Relaxed structures from a DFT study of the aqueous cleavage of the Si-H bond of Si(SiH3)3-H (a cluster model of silicon) by water (helped by HF); 3 further explicit waters

They can include metastable forms and fragments. Learned potentials proposed many of the starting structures.

The reactants' complex (1 F, 19 H, 4 O and 4 Si atoms, singlet), relaxed in B3LYP-D4 in a continuum of water:
28
pbc="F F F"
Si 1.985 -1.362 1.715
Si 1.226 -0.546 -0.349
Si -0.017 -2.209 -1.442
Si 3.052 0.073 -1.686
H 0.372 0.646 -0.113
O -0.795 1.618 2.592
F -0.871 3.338 0.45
O -1.577 2.208 -1.55
O -2.892 0.03 -0.828
O -2.154 -0.595 1.709
H 2.715 -0.308 2.468
H 2.904 -2.511 1.501
H 0.841 -1.825 2.545
H 0.889 -3.333 -1.8
H -0.627 -1.686 -2.693
H -1.094 -2.741 -0.569
H 3.921 -1.108 -1.933
H 3.867 1.123 -1.019
H 2.593 0.6 -2.999
H -1.579 -1.374 1.75
H 0.135 1.47 2.824
H -0.77 2.241 1.835
H -2.074 1.373 -1.292
H -0.802 1.907 -2.051
H -2.636 -0.221 0.099
H -3.847 0.188 -0.796
H -1.604 0.156 2.046
H -1.16 2.847 -0.413

The products' complex (1 F, 19 H, 4 O and 4 Si atoms, singlet), relaxed in B3LYP-D4 in a continuum of water:
28
pbc="F F F"
Si -1.112 -1.654 1.041
Si -1.159 0.29 -0.289
Si -2.525 1.885 0.777
Si -2.033 -0.232 -2.405
H 0.492 3.655 0.507
O 2.065 -0.71 -2.018
F 2.945 -1.296 1.898
O 2.643 -2.51 -0.153
O 1.867 1.197 1.641
O 0.389 0.88 -0.544
H -0.363 -2.752 0.371
H -2.504 -2.119 1.288
H -0.466 -1.384 2.353
H -3.883 1.307 0.972
H -1.975 2.251 2.109
H -2.652 3.124 -0.036
H -2.121 0.98 -3.263
H -1.175 -1.234 -3.094
H -3.397 -0.802 -2.245
H 1.541 -1.071 -2.751
H 1.454 -0.09 -1.548
H 0.378 4.335 0.828
H 1.879 -3.105 -0.074
H 2.408 -1.866 -0.887
H 2.246 0.308 1.813
H 1.315 1.393 2.414
H 0.941 1.043 0.275
H 2.803 -1.822 1.02

An intermediate (1 F, 19 H, 4 O and 4 Si atoms, singlet), relaxed in B3LYP-D4 in a continuum of water:
28
pbc="F F F"
Si -0.28 1.327 -1.598
Si -0.922 0.778 0.586
Si 0.73 0.884 2.24
Si -2.765 -0.624 0.908
H -0.182 -0.688 0.248
O 0.818 -2.194 -3.223
F -2.94 2.563 3.109
O -1.839 2.353 0.988
O 1.43 -2.083 -0.724
O 3.614 -0.742 -0.488
H -0.879 0.361 -2.567
H 1.199 1.207 -1.742
H -0.656 2.695 -2.062
H 0.713 2.101 3.104
H 0.634 -0.294 3.151
H 2.085 0.826 1.615
H -4.051 0.025 1.297
H -3.025 -1.383 -0.349
H -2.449 -1.631 1.96
H 1.186 -2.142 -1.719
H 0.093 -1.571 -3.401
H 3.446 -0.03 0.153
H -2.462 2.479 2.196
H -1.336 3.168 0.828
H 0.707 -1.491 -0.276
H 2.314 -1.571 -0.637
H 4.34 -1.259 -0.103
H 0.476 -3.062 -3.493
